Relaxed structures from a DFT study of an adatom of S on free-standing monolayer 1T-HfS2

They can include metastable forms and reference structures, such as a clean host or a free molecule. Learned potentials proposed many of the starting structures, and made any amorphous part.

A slab (Hf36S73, charge +2), relaxed in r2SCAN+rVV10:
109
Lattice="21.7999 0 0 -10.8999 18.8793 0 0 0 19" pbc="T T F"
S 19.983 1.023 7.398
S 0.05 4.208 7.386
S 18.117 4.207 7.389
S -1.816 7.37 7.412
S 7.27 16.665 7.413
S 10.896 16.665 7.41
S 3.703 4.239 7.494
S 14.467 4.237 7.497
S 1.863 7.354 7.477
S 16.305 7.352 7.476
S -3.645 10.507 7.456
S 0.014 10.508 7.458
S 3.657 10.48 7.503
S 7.276 10.452 7.536
S 10.891 10.451 7.534
S 14.511 10.479 7.499
S -5.459 13.647 7.483
S 1.827 13.648 7.488
S 5.454 13.602 7.495
S 9.083 13.56 7.487
S 12.713 13.601 7.49
S -1.815 13.659 7.479
S -7.272 16.802 7.493
S -3.635 16.806 7.504
S 0.004 16.805 7.507
S 3.641 16.802 7.498
S 1.758 1.103 7.553
S 5.44 1.077 7.551
S 9.084 1.073 7.554
S 12.729 1.076 7.553
S 16.41 1.103 7.558
S 7.267 4.2 7.585
S 10.901 4.2 7.585
S 5.472 7.333 7.557
S 9.084 7.322 7.584
S 12.695 7.332 7.556
Hf -1.815 3.229 8.646
Hf 1.954 3.278 8.823
Hf 16.213 3.278 8.829
Hf -3.637 6.356 8.847
Hf 0.004 6.356 8.846
Hf 7.295 18.701 8.763
Hf 10.874 18.702 8.76
Hf -5.445 9.469 8.902
Hf -1.816 9.477 8.869
Hf 1.812 9.469 8.905
Hf -7.256 12.577 8.924
Hf -3.63 12.606 8.905
Hf -0.002 12.606 8.908
Hf 3.624 12.577 8.93
Hf 9.084 15.616 8.912
Hf -9.053 15.68 8.917
Hf -5.446 15.737 8.921
Hf -1.816 15.739 8.937
Hf 1.813 15.737 8.926
Hf 5.421 15.68 8.922
Hf 5.499 3.14 9.035
Hf 9.084 3.149 9.013
Hf 12.668 3.14 9.036
Hf 7.274 6.299 9.037
Hf 10.893 6.299 9.036
Hf 3.661 6.364 8.998
Hf 14.506 6.365 8.998
Hf 5.459 9.449 8.979
Hf 9.084 9.425 9.008
Hf 12.708 9.449 8.976
Hf 7.26 12.546 8.955
Hf 10.908 12.546 8.953
Hf -7.276 18.872 8.956
Hf -3.635 18.871 8.959
Hf 0.002 18.871 8.961
Hf 3.644 18.872 8.96
S -1.816 5.197 10.212
S -0.15 1.98 10.346
S 18.319 1.98 10.35
S 1.772 5.245 10.331
S 16.396 5.247 10.334
S -3.613 8.383 10.315
S -0.02 8.383 10.316
S -1.817 11.535 10.333
S -9.144 17.813 10.316
S 5.513 17.814 10.32
S 9.085 17.786 10.275
S 3.557 2.13 10.37
S 7.262 2.079 10.447
S 10.905 2.079 10.448
S 14.609 2.131 10.374
S 5.425 5.252 10.442
S 12.742 5.253 10.442
S 3.602 8.417 10.405
S 7.255 8.403 10.445
S 10.913 8.403 10.444
S 14.566 8.418 10.403
S -5.434 11.539 10.353
S 1.801 11.539 10.357
S 5.435 11.543 10.397
S 9.085 11.541 10.408
S 12.734 11.544 10.393
S -7.264 14.682 10.363
S -3.638 14.687 10.359
S 0.004 14.687 10.362
S 3.632 14.682 10.369
S 7.267 14.67 10.363
S 10.903 14.67 10.36
S -5.477 17.83 10.383
S -1.817 17.826 10.391
S 1.844 17.831 10.387
S 9.084 5.236 10.465
S 19.986 2.103 11.614

A slab (Hf36S73, charge +2), relaxed in r2SCAN+rVV10:
109
Lattice="21.7999 0 0 -10.8999 18.8793 0 0 0 19" pbc="T T F"
S 1.81 1.052 7.734
S 5.473 1.061 7.734
S 3.698 4.222 7.72
S 18.03 4.278 7.68
S 10.912 16.717 7.734
S -7.268 16.753 7.744
S -3.628 16.775 7.739
S 0.004 16.781 7.743
S 3.641 16.782 7.747
S 9.091 1.065 7.757
S 12.712 1.069 7.76
S 16.357 1.067 7.759
S 20.038 1.076 7.8
S 0.001 4.133 7.803
S 7.283 4.22 7.779
S 10.888 4.221 7.793
S 14.476 4.232 7.775
S -1.83 7.322 7.777
S 1.838 7.336 7.764
S 5.46 7.343 7.799
S 9.08 7.356 7.821
S 12.693 7.361 7.821
S 16.297 7.374 7.788
S -3.652 10.478 7.779
S -0.001 10.477 7.757
S 3.645 10.482 7.777
S 7.276 10.487 7.808
S 10.892 10.492 7.83
S 14.511 10.487 7.809
S -5.461 13.617 7.772
S -1.818 13.625 7.751
S 1.823 13.628 7.754
S 5.463 13.627 7.777
S 9.091 13.631 7.809
S 12.706 13.613 7.796
S 7.286 16.766 7.765
Hf 19.802 3.244 8.959
Hf 1.981 3.188 9.061
Hf 10.945 18.722 9.072
Hf -7.221 18.856 9.131
Hf 5.533 3.142 9.198
Hf 9.101 3.146 9.219
Hf 12.677 3.148 9.227
Hf 16.241 3.178 9.18
Hf 0.033 6.332 9.177
Hf 3.669 6.339 9.244
Hf 18.081 6.367 9.194
Hf -5.471 9.473 9.248
Hf -1.819 9.46 9.192
Hf 1.818 9.461 9.197
Hf 5.458 9.455 9.235
Hf -7.258 12.573 9.237
Hf -3.625 12.592 9.196
Hf 0.001 12.591 9.188
Hf 3.629 12.589 9.202
Hf 7.258 12.575 9.239
Hf -9.038 15.668 9.216
Hf -5.424 15.723 9.18
Hf -1.806 15.726 9.18
Hf 1.812 15.729 9.181
Hf 5.431 15.722 9.191
Hf 7.241 18.836 9.174
Hf -3.611 18.862 9.171
Hf -0.002 18.869 9.182
Hf 3.611 18.871 9.174
Hf 7.279 6.307 9.259
Hf 10.882 6.304 9.264
Hf 14.478 6.323 9.264
Hf 9.081 9.443 9.274
Hf 12.699 9.451 9.274
Hf 10.895 12.572 9.272
Hf 9.06 15.684 9.254
S 3.64 2.089 10.589
S 7.267 2.077 10.641
S 14.519 2.093 10.634
S 18.096 2.099 10.588
S 1.814 5.184 10.596
S 16.337 5.245 10.641
S -1.839 5.288 10.602
S 0 8.375 10.63
S -1.81 11.534 10.633
S 1.81 11.536 10.635
S -3.624 14.689 10.627
S 0.003 14.684 10.622
S 3.63 14.693 10.631
S -9.072 17.843 10.6
S -5.451 17.836 10.605
S -1.815 17.824 10.619
S 1.821 17.829 10.62
S 5.455 17.842 10.621
S 9.127 17.873 10.601
S 10.889 2.079 10.653
S 5.443 5.222 10.656
S 9.075 5.229 10.683
S 12.702 5.235 10.686
S -3.634 8.397 10.651
S 3.618 8.392 10.664
S 7.25 8.394 10.691
S 10.89 8.393 10.708
S 14.531 8.402 10.696
S 5.435 11.546 10.666
S 9.069 11.55 10.697
S -5.437 11.556 10.67
S 12.724 11.552 10.697
S -7.247 14.698 10.656
S 7.253 14.7 10.667
S 10.913 14.705 10.67
S 0.576 1.787 11.133
S -1.14 2.766 11.32

A slab (Hf36S73, charge +2, net moment 2 μB), relaxed in r2SCAN+rVV10:
109
Lattice="21.7999 0 0 -10.8999 18.8793 0 0 0 19" pbc="T T F"
S 1.779 1.071 7.122
S 5.462 1.067 7.142
S 16.337 1.067 7.139
S 20.02 1.071 7.12
S 0 4.153 7.121
S 3.739 4.257 7.072
S 18.059 4.258 7.07
S -1.838 7.345 7.139
S 1.837 7.345 7.139
S -0.001 10.49 7.142
S 10.9 16.66 7.072
S -7.275 16.764 7.142
S -3.634 16.783 7.145
S 3.632 16.782 7.143
S 7.275 16.763 7.139
S 9.087 1.066 7.169
S 12.711 1.066 7.168
S 7.286 4.214 7.186
S 10.899 4.213 7.197
S 14.512 4.214 7.184
S 9.09 7.347 7.218
S 12.708 7.348 7.217
S 5.475 7.351 7.185
S 16.324 7.352 7.184
S -3.65 10.486 7.167
S 3.649 10.485 7.166
S 7.28 10.481 7.196
S 10.899 10.48 7.217
S 14.518 10.482 7.196
S -5.462 13.625 7.169
S -1.821 13.635 7.152
S 1.819 13.634 7.151
S 5.461 13.624 7.167
S 9.088 13.609 7.184
S 12.711 13.61 7.185
S -0.001 16.786 7.153
Hf 1.994 3.251 8.376
Hf 19.804 3.251 8.375
Hf 10.899 18.674 8.376
Hf -0.001 6.315 8.534
Hf -7.25 18.871 8.536
Hf 7.249 18.87 8.534
Hf 5.523 3.144 8.618
Hf 9.103 3.148 8.626
Hf 12.695 3.148 8.625
Hf 16.275 3.144 8.615
Hf -3.668 6.36 8.615
Hf 3.666 6.36 8.616
Hf -5.461 9.458 8.624
Hf -1.812 9.458 8.575
Hf 1.811 9.458 8.574
Hf 5.46 9.458 8.624
Hf -7.257 12.569 8.626
Hf -3.627 12.591 8.594
Hf -0.001 12.594 8.586
Hf 3.626 12.591 8.593
Hf 7.256 12.569 8.625
Hf -9.044 15.671 8.617
Hf -5.433 15.73 8.577
Hf -1.811 15.73 8.588
Hf 1.81 15.73 8.587
Hf 5.432 15.73 8.575
Hf 9.043 15.671 8.616
Hf -3.622 18.867 8.578
Hf -0.001 18.872 8.595
Hf 3.62 18.867 8.575
Hf 7.284 6.305 8.654
Hf 10.899 6.3 8.663
Hf 14.514 6.305 8.653
Hf 9.088 9.438 8.662
Hf 12.711 9.437 8.662
Hf 10.899 12.566 8.654
S -0.001 2.099 10.001
S 3.583 2.122 9.955
S 14.537 2.081 10.049
S 18.215 2.122 9.953
S -1.813 5.191 9.953
S 1.811 5.192 9.954
S 5.435 5.238 10.048
S 16.363 5.237 10.046
S -3.616 8.397 10.048
S -0.001 8.363 10.003
S 3.615 8.398 10.049
S -1.811 11.533 10.025
S 1.81 11.533 10.024
S -3.635 14.693 10.026
S 0 14.684 10.026
S 3.634 14.693 10.025
S 7.252 14.697 10.049
S 10.899 14.701 10.047
S -5.475 17.846 10.006
S -1.825 17.828 10.027
S 1.824 17.828 10.026
S 5.474 17.846 10.003
S -9.129 17.862 9.955
S 9.127 17.862 9.954
S 7.262 2.081 10.051
S 10.9 2.084 10.059
S 9.08 5.233 10.083
S 12.719 5.232 10.082
S 7.253 8.397 10.083
S 10.899 8.392 10.101
S 14.545 8.396 10.082
S -5.438 11.545 10.058
S 5.436 11.546 10.057
S 9.072 11.547 10.082
S 12.726 11.547 10.083
S -7.254 14.697 10.051
S -0.004 2.099 11.93

A slab (Hf36S73), relaxed in r2SCAN+rVV10:
109
Lattice="21.7999 0 0 -10.8999 18.8793 0 0 0 19" pbc="T T F"
S 9.074 1.036 7.635
S 12.726 1.036 7.634
S 10.9 4.206 7.621
S 0 16.758 7.64
S 5.408 1.028 7.737
S 16.392 1.028 7.735
S 7.276 4.204 7.659
S 14.524 4.204 7.657
S 5.429 7.34 7.705
S 16.371 7.341 7.705
S 9.078 7.362 7.651
S 12.722 7.363 7.651
S -3.62 10.473 7.697
S 0 10.456 7.705
S 3.621 10.473 7.696
S 7.263 10.509 7.685
S 10.9 10.525 7.685
S 14.538 10.509 7.686
S -5.457 13.645 7.706
S -1.818 13.613 7.671
S 1.818 13.613 7.67
S 5.458 13.645 7.705
S -3.655 16.763 7.683
S 3.656 16.762 7.681
S 3.652 4.19 7.789
S 18.148 4.191 7.787
S -1.787 7.288 7.79
S 1.787 7.287 7.79
S 9.091 13.687 7.757
S 12.71 13.687 7.757
S -7.296 16.811 7.8
S 7.298 16.811 7.798
S 1.703 1.038 8.048
S 20.098 1.038 8.047
S 0.001 4.065 8.045
S 10.901 16.971 8.029
Hf 5.527 3.143 9.144
Hf 9.104 3.144 9.064
Hf 12.696 3.144 9.063
Hf 16.272 3.144 9.142
Hf 7.287 6.307 9.108
Hf 10.9 6.305 9.071
Hf 14.513 6.307 9.108
Hf 5.465 9.457 9.121
Hf 9.087 9.455 9.104
Hf 12.713 9.454 9.105
Hf 16.335 9.458 9.122
Hf -3.634 12.582 9.124
Hf 0.001 12.58 9.117
Hf 3.635 12.583 9.122
Hf -1.815 15.722 9.092
Hf 1.817 15.722 9.091
Hf -3.618 18.862 9.101
Hf 0.001 18.866 9.058
Hf 3.62 18.863 9.099
Hf 3.667 6.329 9.219
Hf 18.133 6.331 9.218
Hf -1.816 9.436 9.153
Hf 1.818 9.435 9.153
Hf -7.274 12.606 9.151
Hf 7.274 12.606 9.15
Hf 10.9 12.599 9.166
Hf -5.452 15.721 9.174
Hf 5.453 15.722 9.173
Hf 1.981 3.18 9.31
Hf 19.818 3.182 9.308
Hf 0.001 6.286 9.317
Hf 9.112 15.76 9.259
Hf 12.69 15.76 9.26
Hf -7.243 18.858 9.275
Hf 7.245 18.858 9.274
Hf 0.001 0.148 9.799
S 7.342 2.086 10.545
S 10.901 2.085 10.501
S 14.459 2.086 10.543
S 9.107 5.238 10.515
S 12.694 5.238 10.515
S 7.283 8.395 10.547
S 10.9 8.384 10.528
S 14.517 8.395 10.548
S 0.001 14.682 10.536
S -1.791 17.822 10.523
S 1.792 17.822 10.521
S 5.518 5.254 10.585
S 16.283 5.253 10.583
S -3.656 8.427 10.604
S 0 8.436 10.644
S 3.657 8.428 10.603
S -5.441 11.533 10.568
S -1.813 11.544 10.567
S 1.815 11.544 10.566
S 5.442 11.533 10.567
S 9.079 11.52 10.576
S 12.722 11.52 10.576
S -7.222 14.648 10.629
S 7.223 14.648 10.627
S -3.601 14.673 10.565
S 3.602 14.673 10.563
S -5.365 17.81 10.621
S 5.366 17.81 10.619
S 3.848 2.094 10.695
S 17.954 2.095 10.693
S -1.884 5.31 10.714
S 1.884 5.311 10.715
S 10.9 14.638 10.676
S -8.941 17.724 10.824
S 8.941 17.724 10.824
S -1.038 1.959 11.376
S 1.04 1.959 11.379

A slab (Hf36S73), relaxed in r2SCAN+rVV10:
109
Lattice="21.7999 0 0 -10.8999 18.8793 0 0 0 19" pbc="T T F"
S 5.424 1.039 7.336
S 9.074 1.051 7.282
S 12.716 1.066 7.297
S 16.332 1.106 7.347
S 3.612 4.18 7.335
S 7.258 4.191 7.291
S 10.91 4.206 7.3
S -1.815 7.328 7.342
S 1.8 7.327 7.308
S 5.447 7.334 7.281
S 9.097 7.346 7.3
S 12.73 7.35 7.331
S -3.637 10.487 7.318
S -0.008 10.482 7.287
S 3.632 10.486 7.271
S 7.281 10.481 7.297
S -5.463 13.644 7.343
S -1.828 13.632 7.287
S 1.817 13.636 7.267
S 9.123 13.592 7.347
S 5.468 13.655 7.308
S -3.656 16.775 7.309
S -0.004 16.783 7.271
S 3.659 16.788 7.308
S -0.021 4.17 7.401
S 14.557 4.204 7.354
S 18.191 4.174 7.422
S 16.358 7.338 7.35
S 10.919 10.505 7.355
S 14.533 10.499 7.351
S 12.709 13.668 7.422
S -7.299 16.778 7.402
S 7.335 16.821 7.466
S 1.683 0.973 7.605
S 20.097 0.987 7.645
S 10.902 16.912 7.646
Hf 7.259 -0.001 8.74
Hf 10.884 0.003 8.708
Hf 9.078 3.146 8.719
Hf 3.628 6.287 8.74
Hf 7.263 6.29 8.719
Hf -1.81 9.443 8.75
Hf 1.818 9.44 8.72
Hf 5.444 9.424 8.708
Hf -0.001 12.586 8.712
Hf 3.629 12.584 8.703
Hf -1.817 15.735 8.72
Hf 1.812 15.731 8.702
Hf 3.626 0.016 8.825
Hf 18.065 0.109 8.778
Hf 1.826 3.133 8.824
Hf 5.452 3.149 8.758
Hf 12.704 3.152 8.753
Hf -3.617 6.305 8.795
Hf 0.015 6.293 8.797
Hf 10.895 6.291 8.752
Hf 14.53 6.307 8.782
Hf -5.44 9.446 8.769
Hf 9.082 9.427 8.754
Hf 12.727 9.43 8.782
Hf -7.247 12.595 8.796
Hf -3.627 12.591 8.75
Hf 7.243 12.551 8.759
Hf 9.126 15.589 8.778
Hf -5.443 15.746 8.798
Hf 5.446 15.732 8.798
Hf 3.592 18.877 8.759
Hf -1.8 3.16 8.91
Hf 16.329 3.196 8.854
Hf 10.933 12.544 8.855
Hf -9.064 15.742 8.908
Hf 10.863 18.858 9.422
S 1.82 11.544 10.147
S 0.007 14.684 10.147
S 7.285 2.102 10.173
S 10.886 2.091 10.164
S 14.492 2.094 10.214
S 9.075 5.24 10.166
S 12.703 5.245 10.198
S 1.848 5.3 10.227
S 5.462 5.26 10.173
S -3.621 8.416 10.211
S 0.015 8.422 10.19
S 3.638 8.406 10.158
S 7.253 8.383 10.164
S 10.894 8.38 10.198
S 14.542 8.396 10.22
S -5.423 11.537 10.212
S -1.798 11.549 10.174
S 5.423 11.517 10.161
S 9.059 11.505 10.214
S 7.229 14.608 10.215
S -3.599 14.682 10.19
S 3.605 14.668 10.168
S -5.388 17.831 10.227
S -1.803 17.828 10.159
S 1.785 17.818 10.161
S 5.364 17.837 10.215
S 3.687 2.13 10.251
S 18.122 2.102 10.312
S -1.814 5.309 10.274
S 16.342 5.279 10.252
S 12.742 11.514 10.253
S 10.882 14.643 10.312
S -7.211 14.655 10.274
S 0.052 2.323 10.416
S 8.721 17.623 10.373
S -8.864 17.764 10.416
S 10.03 18.381 11.733

A slab (Hf36S73), relaxed in r2SCAN+rVV10:
109
Lattice="21.7999 0 0 -10.8999 18.8793 0 0 0 19" pbc="T T F"
S 12.739 1.044 7.309
S 5.426 1.055 7.307
S 9.088 1.05 7.272
S 7.268 4.212 7.296
S 10.91 4.198 7.283
S 14.559 4.186 7.337
S 3.652 4.251 7.344
S 12.726 7.338 7.293
S 16.372 7.326 7.337
S 9.075 7.352 7.3
S -3.617 10.473 7.31
S -0.002 10.475 7.342
S 3.625 10.485 7.348
S 7.255 10.496 7.329
S 10.889 10.492 7.301
S 14.537 10.48 7.284
S -5.448 13.632 7.273
S -1.809 13.628 7.289
S 1.82 13.634 7.317
S 5.45 13.645 7.348
S 12.704 13.627 7.297
S 10.862 16.739 7.345
S -7.283 16.801 7.308
S -3.634 16.782 7.269
S 0.01 16.78 7.288
S 3.646 16.791 7.341
S 16.383 1.046 7.401
S -1.796 7.317 7.401
S 1.792 7.32 7.42
S 5.427 7.35 7.352
S 9.066 13.652 7.352
S 7.275 16.815 7.42
S 1.749 1.088 7.464
S 19.982 1.18 7.645
S -0.114 4.133 7.644
S 18.3 4.12 7.603
Hf 7.271 -0.002 8.703
Hf 10.9 0.003 8.722
Hf 9.101 3.15 8.709
Hf 12.726 3.146 8.741
Hf 10.905 6.293 8.721
Hf -5.443 9.433 8.742
Hf 12.721 9.437 8.722
Hf -7.259 12.57 8.71
Hf -3.635 12.587 8.723
Hf -0.006 12.59 8.75
Hf -5.445 15.731 8.704
Hf -1.815 15.733 8.714
Hf 1.811 15.738 8.75
Hf 3.637 -0.001 8.796
Hf 14.527 0.014 8.796
Hf 5.493 3.144 8.757
Hf 16.359 3.162 8.825
Hf 1.92 3.257 8.775
Hf 7.28 6.299 8.753
Hf 14.531 6.295 8.76
Hf 18.158 6.278 8.825
Hf -1.831 9.44 8.797
Hf 9.089 9.437 8.751
Hf 1.8 9.453 8.793
Hf 5.454 9.455 8.779
Hf 3.623 12.593 8.766
Hf 7.257 12.577 8.779
Hf 10.902 12.574 8.753
Hf -9.058 15.698 8.759
Hf 5.432 15.742 8.793
Hf 10.857 18.736 8.777
Hf 18.148 0.009 8.908
Hf -0.016 6.307 8.907
Hf 3.656 6.344 8.851
Hf 9.052 15.69 8.852
Hf -1.777 3.126 9.421
S -3.636 14.691 10.149
S -1.823 17.831 10.148
S 3.719 2.104 10.213
S 7.297 2.086 10.161
S 10.886 2.096 10.16
S 14.472 2.098 10.227
S 5.491 5.241 10.212
S 9.097 5.238 10.165
S 12.698 5.248 10.175
S -3.663 8.446 10.228
S 3.642 8.425 10.249
S 7.28 8.392 10.196
S 10.908 8.387 10.167
S 14.521 8.406 10.176
S 5.442 11.543 10.217
S 9.09 11.527 10.196
S 12.73 11.53 10.166
S -5.454 11.552 10.161
S -1.83 11.568 10.191
S 1.806 11.562 10.21
S -7.24 14.665 10.162
S -0.017 14.695 10.174
S 3.607 14.683 10.21
S 7.242 14.661 10.249
S 10.924 14.652 10.213
S -9.044 17.755 10.214
S -5.421 17.815 10.169
S 1.784 17.828 10.19
S 1.862 5.249 10.309
S 16.298 5.275 10.252
S -0.001 8.455 10.273
S 5.394 17.8 10.273
S 9.102 17.79 10.31
S 0.364 1.89 10.372
S 17.948 2.031 10.415
S -1.867 5.47 10.415
S -0.949 2.649 11.731

A slab (Hf36S73, charge +1, net moment 1 μB), relaxed in r2SCAN+rVV10:
109
Lattice="21.7999 0 0 -10.8999 18.8793 0 0 0 19" pbc="T T F"
S 12.738 1.049 7.522
S 5.449 1.062 7.533
S 9.092 1.054 7.496
S 7.253 4.212 7.541
S 10.888 4.207 7.504
S 14.519 4.204 7.54
S 9.051 7.356 7.538
S 12.698 7.354 7.512
S 16.337 7.352 7.54
S -3.621 10.472 7.522
S 10.873 10.51 7.537
S 14.518 10.494 7.503
S -5.449 13.627 7.495
S -1.798 13.621 7.504
S 1.832 13.627 7.544
S 12.697 13.639 7.539
S -7.276 16.779 7.531
S -3.622 16.777 7.486
S 0.023 16.775 7.504
S 16.396 1.052 7.63
S 3.619 4.199 7.646
S -1.795 7.303 7.63
S 5.405 7.33 7.61
S 0.011 10.463 7.566
S 3.623 10.475 7.589
S 7.244 10.503 7.572
S 5.457 13.652 7.588
S 9.072 13.681 7.608
S 3.663 16.787 7.565
S 10.892 16.791 7.64
S 1.781 1.073 7.686
S 18.135 4.216 7.665
S 1.793 7.295 7.672
S 7.296 16.827 7.67
S 20.053 1.133 7.87
S -0.037 4.094 7.875
Hf 9.095 3.148 8.943
Hf 12.7 9.45 8.95
Hf -7.26 12.577 8.942
Hf -3.628 12.589 8.932
Hf -5.424 15.72 8.927
Hf -1.804 15.727 8.926
Hf -3.609 18.865 8.929
Hf 0.002 18.875 8.932
Hf 14.517 0.002 8.995
Hf 5.513 3.139 9.009
Hf 12.686 3.154 8.952
Hf 16.257 3.169 9.042
Hf 7.271 6.302 9.006
Hf 10.883 6.304 8.95
Hf 14.492 6.318 8.974
Hf 18.102 6.363 9.043
Hf 1.809 9.448 9.034
Hf 5.45 9.449 9.023
Hf 9.077 9.444 8.987
Hf -1.827 9.455 8.996
Hf 16.329 9.464 8.952
Hf 0.002 12.589 8.971
Hf 3.628 12.591 9.005
Hf 7.259 12.583 9.023
Hf 10.896 12.579 9.005
Hf -9.044 15.682 9.005
Hf 1.816 15.732 8.971
Hf 5.439 15.737 9.034
Hf -7.217 18.852 8.977
Hf 1.949 3.166 9.11
Hf 3.648 6.324 9.124
Hf 9.065 15.705 9.12
Hf 10.952 18.753 9.1
Hf 18.141 -0.001 9.154
Hf 19.809 3.247 9.186
Hf -0.013 6.319 9.155
S 7.308 2.069 10.402
S 10.886 2.089 10.382
S 14.456 2.102 10.439
S 9.094 5.234 10.401
S 12.685 5.252 10.393
S 7.274 8.394 10.44
S 10.899 8.393 10.398
S 14.512 8.416 10.393
S -3.675 8.458 10.44
S 9.086 11.531 10.439
S 12.732 11.535 10.4
S -5.449 11.556 10.382
S -1.828 11.559 10.404
S 1.803 11.557 10.442
S -7.221 14.664 10.4
S -3.619 14.682 10.368
S -0.009 14.691 10.394
S 3.611 14.688 10.442
S -5.402 17.803 10.388
S -1.807 17.821 10.368
S 1.793 17.831 10.404
S 3.751 2.044 10.482
S 5.49 5.225 10.472
S 16.276 5.288 10.451
S -0.02 8.443 10.503
S 3.634 8.419 10.5
S 5.442 11.544 10.456
S 7.245 14.672 10.498
S 10.938 14.661 10.469
S -8.98 17.756 10.479
S 5.397 17.824 10.502
S 17.975 2.11 10.57
S 1.834 5.229 10.567
S -1.921 5.406 10.571
S 9.109 17.825 10.562
S 0.691 1.696 11.054
S -1 2.675 11.514

A slab (Hf36S73, charge +1, net moment 1 μB), relaxed in r2SCAN+rVV10:
109
Lattice="21.7999 0 0 -10.8999 18.8793 0 0 0 19" pbc="T T F"
S 19.985 1.005 7.139
S 1.915 1.093 7.105
S 16.257 1.095 7.105
S 9.087 13.554 7.101
S 7.281 16.792 7.112
S 10.894 16.789 7.108
S 5.476 1.06 7.195
S 9.086 1.061 7.207
S 12.695 1.061 7.194
S 0.017 4.193 7.152
S 3.659 4.204 7.188
S 7.279 4.2 7.217
S 10.893 4.201 7.217
S 14.512 4.205 7.188
S 18.155 4.193 7.153
S -1.813 7.341 7.157
S 1.831 7.339 7.175
S 5.465 7.338 7.197
S 9.086 7.337 7.213
S 12.708 7.338 7.198
S 16.341 7.339 7.176
S -3.633 10.487 7.168
S 0.005 10.487 7.167
S 3.643 10.48 7.175
S 7.273 10.474 7.186
S 10.901 10.474 7.187
S 14.53 10.48 7.177
S -5.443 13.635 7.164
S -1.814 13.639 7.173
S 1.815 13.635 7.162
S 5.456 13.62 7.152
S 12.718 13.619 7.153
S -7.244 16.793 7.157
S -3.624 16.792 7.186
S -0.004 16.793 7.185
S 3.618 16.794 7.156
Hf 0.144 0.06 8.431
Hf 18.025 0.064 8.434
Hf 9.087 15.597 8.421
Hf 7.284 0.002 8.638
Hf 10.888 0.002 8.639
Hf 14.482 -0.002 8.623
Hf -1.812 3.149 8.563
Hf 1.844 3.186 8.616
Hf 5.466 3.153 8.647
Hf 12.705 3.155 8.647
Hf 16.328 3.186 8.615
Hf -3.628 6.298 8.588
Hf -0.001 6.299 8.589
Hf 3.644 6.303 8.627
Hf 14.528 6.303 8.628
Hf -5.443 9.44 8.608
Hf -1.814 9.44 8.601
Hf 1.816 9.44 8.606
Hf 5.448 9.429 8.626
Hf 9.086 9.431 8.642
Hf 12.725 9.429 8.627
Hf -7.251 12.584 8.594
Hf -3.626 12.582 8.606
Hf -0.001 12.582 8.605
Hf 3.624 12.584 8.591
Hf 7.241 12.551 8.618
Hf 10.931 12.551 8.62
Hf -9.067 15.728 8.555
Hf -5.437 15.724 8.601
Hf -1.814 15.728 8.617
Hf 1.809 15.725 8.598
Hf 5.439 15.728 8.557
Hf -7.212 18.875 8.625
Hf 9.086 3.152 8.663
Hf 7.273 6.293 8.658
Hf 10.899 6.294 8.657
S 9.084 17.876 9.931
S 0.004 2.054 9.978
S 18.168 2.056 9.979
S -1.814 5.219 10.018
S -3.625 8.382 10.037
S -0.001 8.382 10.036
S -5.449 11.541 10.041
S -1.813 11.533 10.042
S 1.823 11.541 10.039
S -7.284 14.693 10.022
S -3.636 14.678 10.047
S 0.01 14.679 10.046
S 3.656 14.693 10.021
S 7.306 14.717 9.973
S 10.866 14.718 9.974
S -9.114 17.841 9.985
S 5.483 17.841 9.985
S 3.628 2.094 10.055
S 7.267 2.092 10.087
S 10.905 2.092 10.087
S 14.544 2.094 10.055
S 1.808 5.246 10.051
S 5.444 5.249 10.081
S 9.086 5.249 10.097
S 12.727 5.249 10.081
S 16.364 5.246 10.051
S 3.629 8.397 10.06
S 7.264 8.403 10.078
S 10.908 8.402 10.079
S 14.544 8.397 10.061
S 5.446 11.55 10.052
S 12.726 11.55 10.054
S 9.086 11.555 10.05
S -5.449 17.818 10.062
S -1.814 17.819 10.073
S 1.821 17.817 10.061
S 9.098 17.661 11.899
